Relaxed surfaces of MnCo3Ga4 (P4/mmm)

Miller indices refer to the conventional cell with roughly a = 4.1 Å, c = 5.9 Å. A slab's termination, or an adsorbate's site, needn't be the most stable one. Unless it was free, the lattice is the bulk crystal's, which may come from another functional.

A (112) slab with N added as an adsorbate (12 Co, 16 Ga, 4 Mn and 1 N atoms, net moment 11.1 μB), relaxed in RPBE with the first 16 atoms held:
33
Lattice="5.7761 0 0 0 8.4283 0 0 0 20.673" pbc="T T F"
Ga 1.412 2.438 5.571
Ga 4.365 2.438 5.571
Ga 1.502 6.834 5.832
Ga 4.274 6.834 5.832
Mn 0 4.636 5.865
Co 0 0.411 6.052
Co 2.888 0.512 6.108
Co 2.888 4.595 6.086
Mn 2.888 2.549 7.829
Co 0 6.739 8.048
Ga 1.401 0.394 8.058
Ga 4.376 0.394 8.058
Co 0 2.558 8.106
Ga 1.427 4.701 8.076
Ga 4.349 4.701 8.076
Co 2.888 6.76 8.067
Co 2.889 0.453 10.052
Ga 1.494 2.637 10.106
Ga 4.289 2.668 10.051
Ga 1.443 6.765 10.107
Co 0.021 4.71 10.155
Co 2.869 4.741 10.163
Ga 4.315 6.754 10.167
Mn 5.739 0.514 10.296
Co 5.706 2.454 12.034
Co 3.006 2.539 12.061
Co 0.058 6.919 12.238
Ga 4.385 4.625 12.331
Ga 1.542 0.651 12.428
Mn 2.772 6.771 12.372
Ga 1.443 4.298 12.539
Ga 4.296 0.495 12.628
N 1.356 6.123 13.236

A (112) slab (12 Co, 16 Ga and 4 Mn atoms, net moment 14.1 μB), relaxed in RPBE with the first 16 atoms held:
32
Lattice="5.7761 0 0 0 8.4283 0 0 0 20.673" pbc="T T F"
Ga 1.412 2.438 5.571
Ga 4.365 2.438 5.571
Ga 1.502 6.834 5.832
Ga 4.274 6.834 5.832
Mn 0 4.636 5.865
Co 0 0.411 6.052
Co 2.888 0.512 6.108
Co 2.888 4.595 6.086
Mn 2.888 2.549 7.829
Co 0 6.739 8.048
Ga 1.401 0.394 8.058
Ga 4.376 0.394 8.058
Co 0 2.558 8.106
Ga 1.427 4.701 8.076
Ga 4.349 4.701 8.076
Co 2.888 6.76 8.067
Co 2.889 0.44 10.065
Ga 1.488 2.607 10.113
Ga 4.287 2.607 10.115
Co 2.887 4.691 10.123
Co 5.775 4.667 10.106
Ga 1.462 6.727 10.102
Ga 4.314 6.726 10.1
Mn 0 0.45 10.345
Co 0.001 2.487 12.061
Co 2.883 2.593 12.117
Co 5.775 6.841 12.09
Ga 1.383 4.598 12.34
Ga 4.389 4.592 12.339
Mn 2.89 6.795 12.32
Ga 1.474 0.563 12.606
Ga 4.295 0.57 12.607
